Relaxed point defects in PbO4Ba2 (I4/mmm)

Each is one defect in a periodic cell, named by the atoms that it adds and removes. Nearby atoms may have rearranged, and its site needn't be the most stable one. Unless it was free, the lattice is the bulk crystal's, which may come from another functional.

O in place of one Pb atom (Ba14O29Pb6, charge +1, atomic moments summing to 0.8 μB), loosely relaxed in r2SCAN+rVV10:
49
Lattice="2.1526 6.4577 -6.6199 2.1526 6.4577 6.6199 8.6102 -4.3051 0" pbc="T T T"
Ba 8.709 4.234 -4.76
Ba 4.213 4.486 -4.737
O 6.778 2.13 -4.555
O 6.427 6.442 -4.45
O 2.184 6.511 -4.307
O 8.613 0.051 -2.172
O 8.627 4.296 -2.147
O 4.273 4.386 -2.143
O 4.329 8.702 -2.1
Ba 10.61 6.279 -1.971
Ba 6.441 2.14 -1.947
Ba 6.44 6.414 -1.936
Ba 2.116 2.125 -1.832
Ba 10.705 2.071 -1.834
O 11.138 8.484 -0.208
O 2.21 -0.062 -0.077
O 4.188 11.074 -0.144
O 8.608 -2.121 -0.022
Pb 4.288 -0.009 -0.011
Pb 8.582 -0.041 0.003
O 6.416 0.066 0.003
O 8.616 2.127 0.011
O 4.27 2.176 -0.006
Pb 4.298 4.302 0.015
O 6.452 4.284 -0.032
Pb 8.59 4.274 0.006
O 10.756 4.252 0.024
O 8.592 6.454 0.025
Pb 4.286 8.586 0.005
Pb 8.556 8.593 -0.008
O 2.156 4.36 0.058
O 4.301 6.484 0.055
O 6.437 8.757 0.109
Ba 2.064 2.035 1.843
Ba 6.419 2.11 1.922
Ba 10.664 2.061 1.904
Ba 6.456 6.395 1.909
Ba 10.771 6.466 1.908
O 4.259 8.851 2.105
O 8.605 0.086 2.168
O 8.619 4.267 2.153
O 4.351 4.405 2.171
O 6.531 6.47 4.419
O 6.46 2.073 4.506
O 10.519 1.879 4.638
Ba 4.331 4.318 4.727
Ba 8.652 4.372 4.72
O 10.383 1.783 6.066
O 6.661 4.24 6.575

O in place of one Pb atom (Ba14O29Pb6, charge -1, atomic moments summing to 0.9 μB), loosely relaxed in r2SCAN+rVV10:
49
Lattice="2.1526 6.4577 -6.6199 2.1526 6.4577 6.6199 8.6102 -4.3051 0" pbc="T T T"
O 6.247 4.361 -6.416
O 2.595 6.452 -5.902
Ba 8.716 4.366 -4.777
Ba 4.211 4.068 -4.676
O 2.466 6.48 -4.508
O 8.749 0.175 -2.237
O 8.533 4.064 -2.216
O 4.445 4.405 -2.172
O 4.271 8.546 -2.209
Ba 6.497 2.181 -1.957
Ba 6.439 6.446 -1.964
Ba 1.917 1.947 -1.89
Ba 10.765 2.166 -1.885
Ba 10.99 6.721 -1.835
O 6.444 -0.052 -0.302
O 8.616 6.442 -0.239
O 6.481 8.546 -0.174
Pb 8.618 0.039 -0.054
O 4.161 2.111 -0.132
Pb 8.616 4.327 -0.06
O 10.756 4.269 -0.088
O 2.183 4.389 -0.062
O 8.637 -2.029 0.024
Pb 4.368 -0.016 -0.018
Pb 4.313 4.277 -0.046
O 4.362 6.446 -0.009
Pb 4.313 8.579 -0.035
Pb 8.599 8.627 -0.009
O 8.553 2.157 0.066
O 6.459 4.276 0.05
O 4.3 10.655 0.064
O 10.657 8.673 0.243
O 1.822 -0.027 0.371
Ba 2.172 6.481 1.791
Ba 10.747 6.46 1.818
Ba 6.464 2.182 1.945
Ba 2.152 2.327 1.889
Ba 6.46 6.405 1.954
O 8.541 0.035 2.148
O 4.499 0.154 2.093
O 4.266 4.197 2.116
O 8.678 4.441 2.111
O 8.319 8.422 2.167
O 4.363 8.52 2.151
O 2.166 6.451 4.226
O 6.672 2.306 4.452
O 5.997 6.395 4.556
Ba 4.106 4.442 4.747
Ba 8.857 4.02 4.752

Ba in place of one O atom (Ba15O27Pb7, charge +2), loosely relaxed in r2SCAN+rVV10:
49
Lattice="2.1526 6.4577 -6.6199 2.1526 6.4577 6.6199 8.6102 -4.3051 0" pbc="T T T"
Ba 4.216 4.439 -4.675
O 10.735 2.409 -4.466
Ba 8.543 4.371 -4.535
O 6.447 2.206 -4.412
O 6.487 6.469 -4.361
O 8.66 0.143 -2.241
O 4.36 4.382 -2.088
O 8.859 4.213 -1.989
O 4.053 8.686 -1.986
Ba 6.645 2.096 -1.853
Ba 2.824 2.159 -1.887
Ba 2.196 6.463 -1.866
Ba 10.737 6.482 -1.869
Ba 6.46 6.465 -1.81
Pb 8.61 -3.905 -0.113
Pb 8.616 -0.314 -0.095
O 6.45 -0.274 0.012
O 2.185 0.227 0.038
O 4.65 2.126 0.011
O 2.221 3.944 0.002
O 6.547 4.352 -0.042
O 6.366 8.56 -0.019
O 10.676 8.924 -0.011
O 8.281 10.78 0.047
O 4.244 10.982 0.034
Pb 4.312 -0.005 0.123
O 8.662 1.943 0.061
Pb 8.675 4.231 0.122
Pb 4.421 4.299 0.058
O 8.692 6.441 0.117
O 4.233 6.469 0.137
Pb 8.492 8.609 0.074
Pb 4.239 8.699 0.124
O 10.76 4.289 0.645
Ba 2.07 5.832 1.798
Ba 10.886 7.081 1.802
Ba 6.464 6.457 1.928
Ba 6.512 2.05 1.953
O 8.649 -0.306 2.126
Ba 2.218 2.069 2.086
O 8.361 4.138 2.237
O 4.319 4.216 2.194
O 4.525 8.8 2.239
Ba 10.749 4.302 3.26
O 2.123 6.29 4.339
O 6.374 2.085 4.536
O 6.455 6.448 4.53
Ba 7.924 4.273 4.735
Ba 4.121 4.375 4.779

Ba in place of one O atom (Ba15O27Pb7, charge +4), loosely relaxed in r2SCAN+rVV10:
49
Lattice="2.1526 6.4577 -6.6199 2.1526 6.4577 6.6199 8.6102 -4.3051 0" pbc="T T T"
O 6.518 4.301 -6.585
Ba 8.645 4.905 -4.888
Ba 4.405 4.116 -4.701
O 6.585 6.581 -4.475
O 6.281 2.038 -4.427
Ba 8.563 2.144 -3.351
O 8.628 -0.265 -2.312
O 8.745 4.53 -2.329
O 4.297 4.316 -2.129
O 4.379 8.696 -2.149
Ba 2.075 2.191 -1.952
Ba 10.805 6.442 -2.004
Ba 2.78 6.481 -1.872
Ba 6.615 6.452 -1.919
Ba 5.846 2.107 -1.842
O 8.641 2.148 -0.737
Pb 8.624 0.091 -0.184
O 6.407 0.157 -0.192
Pb 8.635 4.203 -0.184
O 10.854 4.073 -0.122
O 6.489 4.185 -0.074
O 2.172 4.475 -0.074
O 6.59 8.604 -0.129
O 4.058 2.171 0.001
Pb 4.34 4.317 0.043
O 8.725 6.39 -0.011
O 4.527 6.457 -0.02
Pb 4.452 8.632 -0.026
Pb 8.742 8.567 0.045
O 8.617 -2.136 0.105
Pb 4.141 0.009 0.066
O 4.299 10.815 0.167
O 1.967 -0.002 0.598
O 10.924 8.635 0.641
Ba 10.719 5.841 1.746
Ba 6.505 2.218 1.932
Ba 2.207 2.394 1.907
Ba 2.176 6.403 1.878
Ba 6.48 6.414 1.892
O 8.579 0.245 1.971
O 8.67 4.051 1.987
O 4.431 8.571 2.096
O 4.343 4.288 2.162
O 10.727 2.171 4.423
O 6.836 2.149 4.552
Ba 8.578 4.317 4.635
O 6.126 6.458 4.564
Ba 4.364 4.284 4.702
Pb 10.75 2.174 6.492

Ba in place of one O atom (Ba15O27Pb7, charge +3, atomic moments summing to 0.7 μB), loosely relaxed in r2SCAN+rVV10:
49
Lattice="2.1526 6.4577 -6.6199 2.1526 6.4577 6.6199 8.6102 -4.3051 0" pbc="T T T"
Ba 4.246 4.387 -4.661
O 10.727 2.436 -4.499
Ba 8.539 4.38 -4.546
O 6.448 2.23 -4.427
O 6.479 6.466 -4.383
O 8.64 0.111 -2.21
O 4.359 4.372 -2.087
O 8.865 4.232 -1.985
O 4.049 8.679 -1.983
Ba 6.63 2.144 -1.861
Ba 2.807 2.154 -1.889
Ba 10.716 6.449 -1.884
Ba 2.205 6.485 -1.879
Ba 6.461 6.463 -1.823
Pb 8.612 -4.095 -0.082
Pb 8.612 -0.176 -0.074
O 6.475 -0.287 0.004
O 2.158 0.25 0.021
O 4.648 2.123 0.006
O 2.186 3.931 0.007
Pb 4.416 4.292 0.048
O 6.544 4.361 -0.041
O 6.369 8.556 -0.032
O 10.713 8.954 0.002
O 8.28 10.787 0.033
Pb 4.312 -0.003 0.114
O 8.68 1.994 0.078
Pb 8.676 4.26 0.127
O 4.207 6.45 0.134
O 8.712 6.464 0.115
Pb 8.497 8.621 0.06
Pb 4.239 8.666 0.128
O 4.231 10.934 0.058
O 10.761 4.297 0.643
Ba 2.108 5.832 1.83
Ba 10.828 7.083 1.828
Ba 6.46 6.459 1.933
Ba 6.494 2.098 1.963
O 8.655 -0.328 2.098
Ba 2.227 2.062 2.075
O 4.311 4.198 2.182
O 8.364 4.179 2.235
O 4.535 8.756 2.234
Ba 10.757 4.298 3.255
O 2.137 6.326 4.385
O 6.383 2.093 4.536
O 6.459 6.45 4.543
Ba 7.947 4.282 4.732
Ba 4.141 4.319 4.766

Ba in place of one O atom (Ba15O27Pb7, charge +1, atomic moments summing to 0.9 μB), loosely relaxed in r2SCAN+rVV10:
49
Lattice="2.1526 6.4577 -6.6199 2.1526 6.4577 6.6199 8.6102 -4.3051 0" pbc="T T T"
Ba 4.208 4.451 -4.673
Ba 8.575 4.379 -4.532
O 6.41 2.195 -4.406
O 10.744 2.383 -4.422
O 6.47 6.463 -4.334
O 8.664 0.22 -2.331
O 4.383 4.39 -2.092
O 8.859 4.221 -1.993
O 4.054 8.677 -1.99
Ba 6.656 2.085 -1.857
Ba 2.843 2.169 -1.884
Ba 2.183 6.44 -1.858
Ba 10.744 6.491 -1.86
Ba 6.457 6.461 -1.806
Pb 8.608 -3.904 -0.134
Pb 8.615 -0.362 -0.127
O 6.403 -0.254 0.028
O 2.211 0.227 0.044
O 4.674 2.131 0.009
O 2.282 3.961 0.006
O 6.556 4.351 -0.038
O 6.36 8.558 -0.028
O 10.633 8.937 0.003
O 8.252 10.775 0.038
O 4.259 10.956 0.036
Pb 4.306 -0.003 0.139
O 8.653 1.958 0.054
Pb 8.678 4.226 0.123
Pb 4.435 4.299 0.07
O 8.67 6.433 0.119
O 4.254 6.477 0.139
Pb 8.481 8.611 0.078
Pb 4.24 8.693 0.124
O 10.762 4.29 0.649
Ba 2.051 5.833 1.776
Ba 10.889 7.079 1.773
Ba 6.466 6.455 1.932
Ba 6.528 2.029 1.953
Ba 2.186 2.075 2.09
O 8.641 -0.262 2.195
O 8.371 4.143 2.247
O 4.358 4.222 2.211
O 4.525 8.787 2.246
Ba 10.756 4.305 3.276
O 2.106 6.235 4.28
O 6.374 2.079 4.532
O 6.447 6.45 4.515
Ba 7.913 4.279 4.741
Ba 4.114 4.38 4.771

Ba in place of one Pb atom (Ba15O28Pb6, charge -2), loosely relaxed in r2SCAN+rVV10:
49
Lattice="2.1526 6.4577 -6.6199 2.1526 6.4577 6.6199 8.6102 -4.3051 0" pbc="T T T"
Ba 8.597 4.153 -4.688
Ba 4.474 4.207 -4.627
O 6.359 2.186 -4.454
O 6.878 6.469 -4.411
O 10.004 2.017 -4.162
O 4.265 7.848 -2.226
O 8.639 -0.178 -2.091
O 4.395 4.38 -2.108
O 8.53 4.37 -2.12
Ba 2.157 2.226 -1.965
Ba 10.462 6.386 -1.987
Ba 10.726 2.053 -1.876
Ba 6.48 2.184 -1.882
Ba 6.472 6.422 -1.927
O 4.283 10.458 -1.165
O 10.573 8.505 -0.311
O 6.498 0.042 -0.191
Pb 4.289 8.606 -0.178
O 8.568 2.147 -0.112
O 4.401 -2.153 -0.008
O 4.374 2.193 -0.02
O 2.193 4.29 0.011
O 6.455 4.313 0.043
Pb 8.593 4.288 0.026
O 10.735 4.304 0.007
Pb 4.325 4.35 0.044
Pb 8.551 8.606 -0.048
Pb 4.412 0.021 0.055
Pb 8.633 -0.019 0.06
O 8.523 6.438 0.084
O 6.439 8.656 0.056
Ba 4.354 12.661 0.051
O 8.657 -2.067 0.378
O 4.36 6.502 0.413
O 2.402 -0.007 0.46
Ba 6.466 2.148 1.91
Ba 10.697 2.176 1.909
Ba 6.529 6.476 1.933
O 4.349 9.227 1.94
Ba 2.283 2.22 1.989
Ba 10.675 6.431 2.004
O 8.632 0.316 2.184
O 4.305 4.171 2.185
O 8.524 4.273 2.175
O 2.375 7.114 4.231
O 6.173 2.123 4.41
O 6.332 6.538 4.482
Ba 4.571 4.367 4.648
Ba 8.813 4.259 4.73

Ba in place of one Pb atom (Ba15O28Pb6, charge -1, atomic moments summing to 0.9 μB), loosely relaxed in r2SCAN+rVV10:
49
Lattice="2.1526 6.4577 -6.6199 2.1526 6.4577 6.6199 8.6102 -4.3051 0" pbc="T T T"
Ba 8.598 4.207 -4.72
Ba 4.44 4.216 -4.612
O 6.393 2.192 -4.442
O 6.981 6.415 -4.413
O 10.297 1.967 -4.255
O 4.277 7.853 -2.209
O 8.651 -0.122 -2.144
O 8.575 4.298 -2.135
O 4.365 4.377 -2.089
Ba 2.2 2.27 -1.96
Ba 10.437 6.406 -1.99
Ba 6.455 2.194 -1.881
Ba 2.137 6.386 -1.853
Ba 6.463 6.423 -1.943
O 4.261 10.473 -1.172
O 6.481 0.048 -0.237
O 10.583 8.515 -0.205
Pb 4.283 8.619 -0.169
O 8.573 2.148 -0.076
O 4.398 -2.145 -0.02
Pb 8.613 -0.007 0.021
O 4.332 2.197 -0.013
Pb 8.586 4.288 0.024
O 10.731 4.302 0.012
O 2.175 4.354 0.003
Pb 8.545 8.61 -0.021
Ba 4.382 12.684 -0.019
Pb 4.385 0.029 0.073
O 6.453 4.312 0.051
Pb 4.32 4.352 0.06
O 8.494 6.435 0.065
O 6.43 8.659 0.071
O 8.634 -2.068 0.251
O 4.316 6.505 0.405
O 2.401 0.019 0.599
Ba 6.462 2.132 1.914
Ba 10.676 2.147 1.893
Ba 6.502 6.485 1.946
Ba 2.199 2.277 2.012
Ba 10.66 6.41 1.955
O 4.317 9.184 1.963
O 8.626 0.226 2.164
O 4.292 4.17 2.186
O 8.585 4.277 2.181
O 2.409 7.004 4.263
O 6.229 2.125 4.43
O 6.269 6.53 4.506
Ba 4.56 4.338 4.645
Ba 8.739 4.287 4.745

Pb in place of one O atom (Ba14O27Pb8, charge +2), relaxed in r2SCAN+rVV10:
49
Lattice="2.1526 6.4577 -6.6199 2.1526 6.4577 6.6199 8.6102 -4.3051 0" pbc="T T T"
Ba 4.236 4.546 -4.665
Ba 8.507 4.286 -4.587
O 10.718 2.38 -4.484
O 6.548 2.153 -4.406
O 6.448 6.441 -4.385
O 8.715 0.255 -2.29
Ba 2.949 2.247 -1.96
O 8.438 4.244 -2.04
O 4.615 4.323 -2.049
O 4.462 8.677 -2.049
Ba 2.159 6.431 -1.89
Ba 10.76 6.475 -1.893
Ba 6.67 2.089 -1.848
Ba 6.454 6.46 -1.832
O 10.762 4.307 -0.217
Pb 8.582 -4.018 -0.087
Pb 8.645 -0.332 -0.101
O 2.282 4.092 -0.13
O 10.653 8.847 -0.101
O 6.435 -0.298 -0.025
O 2.166 0.321 -0.049
Pb 4.303 0.001 0.095
O 8.64 1.973 0.079
O 4.632 2.126 0.101
Pb 8.662 4.234 0.078
Pb 4.471 4.301 0.118
O 8.572 6.446 0.071
O 4.352 6.473 0.083
Pb 8.457 8.615 0.105
Pb 4.252 8.675 0.071
O 8.292 10.787 0.084
O 4.278 10.94 0.075
O 6.588 4.234 0.54
O 6.334 8.685 0.477
Ba 2.105 6.053 1.747
Ba 10.797 6.853 1.745
Ba 6.549 1.882 1.955
Ba 2.254 2.181 2.026
Ba 6.463 6.477 1.961
O 8.669 -0.223 2.147
O 4.166 4.299 2.224
O 3.925 8.684 2.247
O 9.029 4.248 2.252
Pb 10.782 4.309 3.64
O 10.647 1.93 4.349
O 6.462 6.458 4.52
O 6.18 2.144 4.572
Ba 7.847 4.229 4.657
Ba 4.107 4.36 4.768

Pb in place of one O atom (Ba14O27Pb8, charge +4), loosely relaxed in r2SCAN+rVV10:
49
Lattice="2.1526 6.4577 -6.6199 2.1526 6.4577 6.6199 8.6102 -4.3051 0" pbc="T T T"
O 6.498 4.289 -6.565
Ba 8.64 4.825 -4.897
Ba 4.421 4.124 -4.678
O 6.587 6.574 -4.469
O 6.565 2.054 -4.313
Pb 8.594 2.125 -3.273
O 8.545 -0.198 -2.352
O 8.641 4.459 -2.352
O 4.343 4.348 -2.111
O 4.505 8.629 -2.133
Ba 2.059 2.21 -1.958
Ba 10.805 6.453 -2.023
Ba 6.596 6.448 -1.906
Ba 2.801 6.492 -1.918
Ba 5.869 2.124 -1.816
O 8.537 2.148 -0.859
O 6.387 0.139 -0.182
Pb 8.6 0.106 -0.201
O 10.849 4.09 -0.181
Pb 8.631 4.19 -0.197
O 2.147 4.511 -0.116
O 8.623 -2.118 0.043
O 4.013 2.18 0.007
O 6.482 4.202 0.004
O 8.739 6.392 -0.049
Pb 4.468 8.616 -0.012
O 6.643 8.553 0.049
O 4.332 10.795 0.039
Pb 4.136 0.012 0.078
Pb 4.324 4.323 0.058
O 4.521 6.458 0.061
Pb 8.788 8.565 0.06
O 1.946 -0.008 0.647
O 10.939 8.613 0.641
Ba 10.743 5.913 1.713
Ba 6.477 2.192 1.942
Ba 2.179 2.404 1.914
Ba 2.197 6.425 1.878
Ba 6.506 6.376 1.916
O 8.578 0.263 1.954
O 8.693 4.036 1.961
O 4.418 8.626 2.103
O 4.304 4.282 2.179
O 10.685 2.209 4.421
O 6.825 2.16 4.553
Ba 8.591 4.319 4.612
O 6.087 6.458 4.584
Ba 4.382 4.243 4.726
Pb 10.757 2.174 6.494

Pb in place of one O atom (Ba14O27Pb8, charge +3, atomic moments summing to 0.9 μB), loosely relaxed in r2SCAN+rVV10:
49
Lattice="2.1526 6.4577 -6.6199 2.1526 6.4577 6.6199 8.6102 -4.3051 0" pbc="T T T"
O 6.495 4.29 -6.556
Ba 8.659 4.824 -4.892
Ba 4.411 4.104 -4.683
O 6.681 6.607 -4.441
O 6.506 2.041 -4.27
Pb 8.556 2.11 -3.292
O 8.557 -0.192 -2.387
O 8.652 4.467 -2.361
O 4.494 8.587 -2.173
O 4.338 4.356 -2.128
Ba 2.051 2.186 -1.951
Ba 10.804 6.478 -2.012
Ba 6.598 6.45 -1.913
Ba 2.782 6.488 -1.943
Ba 5.855 2.125 -1.802
O 8.515 2.15 -0.864
O 6.394 0.128 -0.192
Pb 8.606 0.117 -0.201
O 10.838 4.069 -0.183
Pb 8.627 4.188 -0.2
O 2.156 4.536 -0.113
O 8.632 -2.063 0.039
O 4.015 2.194 0.015
O 6.478 4.211 0.003
O 8.724 6.375 -0.046
O 6.633 8.549 0.038
Pb 4.458 8.602 -0.024
Pb 8.77 8.562 0.05
O 4.339 10.75 0.017
Pb 4.155 0.012 0.088
Pb 4.321 4.331 0.057
O 4.516 6.456 0.052
O 2.031 -0.02 0.65
O 10.861 8.596 0.605
Ba 10.749 5.906 1.698
Ba 6.476 2.191 1.943
Ba 2.18 2.409 1.905
Ba 2.199 6.431 1.903
Ba 6.507 6.377 1.919
O 8.59 0.294 1.987
O 8.7 4.036 1.974
O 4.407 8.604 2.122
O 4.303 4.297 2.191
O 6.808 2.163 4.516
O 10.714 2.214 4.457
Ba 8.603 4.307 4.623
O 6.11 6.466 4.553
Ba 4.377 4.266 4.732
Pb 10.763 2.177 6.567

Pb in place of one O atom (Ba14O27Pb8, charge +1, atomic moments summing to 0.9 μB), loosely relaxed in r2SCAN+rVV10:
49
Lattice="2.1526 6.4577 -6.6199 2.1526 6.4577 6.6199 8.6102 -4.3051 0" pbc="T T T"
Ba 4.221 4.579 -4.666
Ba 8.514 4.267 -4.583
O 6.528 2.139 -4.395
O 10.729 2.347 -4.417
O 6.454 6.438 -4.364
O 8.724 0.293 -2.358
O 4.642 4.321 -2.058
O 4.478 8.673 -2.053
Ba 2.966 2.25 -1.958
O 8.422 4.247 -2.043
Ba 6.682 2.071 -1.851
Ba 2.154 6.412 -1.879
Ba 10.767 6.505 -1.882
Ba 6.453 6.465 -1.834
O 10.762 4.311 -0.227
Pb 8.575 -3.975 -0.098
Pb 8.651 -0.348 -0.111
O 2.343 4.101 -0.135
O 10.584 8.828 -0.108
O 6.4 -0.314 -0.014
O 2.214 0.323 -0.033
Pb 4.306 -0.001 0.103
O 8.634 1.994 0.077
O 4.669 2.129 0.092
Pb 8.664 4.237 0.075
Pb 4.492 4.299 0.121
O 8.545 6.438 0.07
O 4.378 6.482 0.082
Pb 8.437 8.618 0.108
Pb 4.251 8.68 0.069
O 8.259 10.783 0.077
O 4.285 10.927 0.073
O 6.323 8.694 0.504
O 6.601 4.228 0.57
Ba 2.108 6.054 1.721
Ba 10.801 6.851 1.727
Ba 6.561 1.857 1.956
Ba 2.242 2.192 2.03
Ba 6.466 6.478 1.96
O 8.659 -0.198 2.201
O 4.186 4.301 2.23
O 9.043 4.263 2.26
O 3.907 8.665 2.258
Pb 10.779 4.3 3.659
O 10.634 1.882 4.261
O 6.468 6.46 4.501
O 6.145 2.148 4.559
Ba 7.825 4.222 4.657
Ba 4.09 4.386 4.764

Pb in place of one Ba atom (Ba13O28Pb8, charge +2), loosely relaxed in r2SCAN+rVV10:
49
Lattice="2.1526 6.4577 -6.6199 2.1526 6.4577 6.6199 8.6102 -4.3051 0" pbc="T T T"
Ba 4.352 4.319 -4.655
Ba 8.552 4.3 -4.656
O 6.566 2.247 -4.469
O 6.389 6.371 -4.471
O 2.158 6.41 -3.656
O 4.397 3.928 -2.158
O 8.525 4.701 -2.157
O 8.47 -0.519 -2.102
O 4.465 9.094 -2.106
Ba 6.355 2.123 -1.955
Ba 2.178 2.15 -1.998
Ba 6.554 6.492 -1.953
Ba 10.752 6.46 -1.987
Pb 2.161 6.448 -1.614
O 8.773 2.133 -0.612
O 4.147 6.47 -0.589
O 10.78 4.034 -0.416
O 2.143 4.562 -0.401
Pb 8.586 -0.066 -0.058
Pb 4.316 4.279 -0.077
Pb 8.611 4.328 -0.08
Pb 4.333 8.674 -0.059
Pb 4.289 -0.001 0.014
O 6.462 4.316 0.049
Pb 8.629 8.604 0.019
O 2.093 -0.058 0.108
O 6.446 0.071 0.059
O 6.469 8.516 0.108
O 10.828 8.691 0.057
O 4.181 2.148 0.204
O 8.776 6.456 0.224
O 4.233 10.848 0.329
O 8.691 -2.226 0.394
Ba 6.486 2.14 1.909
Ba 2.153 6.459 1.903
Ba 6.442 6.452 1.91
O 8.69 0.263 2.023
Ba 2.168 2.038 2.046
O 8.652 4.013 2.02
O 4.245 4.569 2.026
O 4.194 8.397 2.023
Ba 10.797 6.601 2.058
O 2.186 6.477 4.412
O 6.451 2.072 4.49
O 6.443 6.524 4.484
Ba 8.552 4.261 4.631
Ba 4.353 4.354 4.642
O 6.446 4.302 6.529
Pb 2.158 6.472 6.495

Pb in place of one Ba atom (Ba13O28Pb8, charge +1, atomic moments summing to 0.9 μB), loosely relaxed in r2SCAN+rVV10:
49
Lattice="2.1526 6.4577 -6.6199 2.1526 6.4577 6.6199 8.6102 -4.3051 0" pbc="T T T"
Ba 4.337 4.314 -4.66
Ba 8.578 4.298 -4.659
O 6.556 2.25 -4.461
O 6.375 6.362 -4.46
O 10.759 2.146 -4.159
O 4.388 3.963 -2.152
O 8.54 4.666 -2.154
O 8.456 -0.392 -2.13
O 4.471 8.989 -2.13
Ba 2.142 2.137 -1.945
Ba 6.377 2.122 -1.934
Ba 6.537 6.488 -1.929
Ba 10.778 6.473 -1.944
Pb 2.159 6.453 -1.746
O 8.726 2.146 -0.488
O 4.197 6.46 -0.46
O 10.782 4.099 -0.313
O 2.142 4.504 -0.308
Pb 4.307 4.288 -0.058
Pb 8.616 4.319 -0.063
O 2.112 -0.032 0.044
Pb 4.298 -0.004 0.024
Pb 8.595 -0.023 -0.05
O 6.463 4.304 0.047
Pb 4.326 8.633 -0.047
Pb 8.624 8.611 0.024
O 10.811 8.647 0.024
O 6.451 0.049 0.099
O 6.47 8.56 0.11
O 8.667 -2.193 0.241
O 4.22 2.147 0.208
O 8.708 6.46 0.217
O 4.256 10.806 0.225
Ba 6.503 2.16 1.912
Ba 6.421 6.447 1.91
Ba 2.157 6.456 1.886
Ba 2.144 2.107 1.99
Ba 10.785 6.508 1.991
O 8.701 0.209 2.062
O 8.658 4.065 2.064
O 4.263 4.529 2.069
O 4.213 8.418 2.066
O 6.444 2.072 4.494
O 2.17 6.466 4.467
O 6.47 6.536 4.492
Ba 8.611 4.252 4.683
Ba 4.307 4.358 4.69
O 6.459 4.304 6.534
Pb 2.156 6.46 6.611
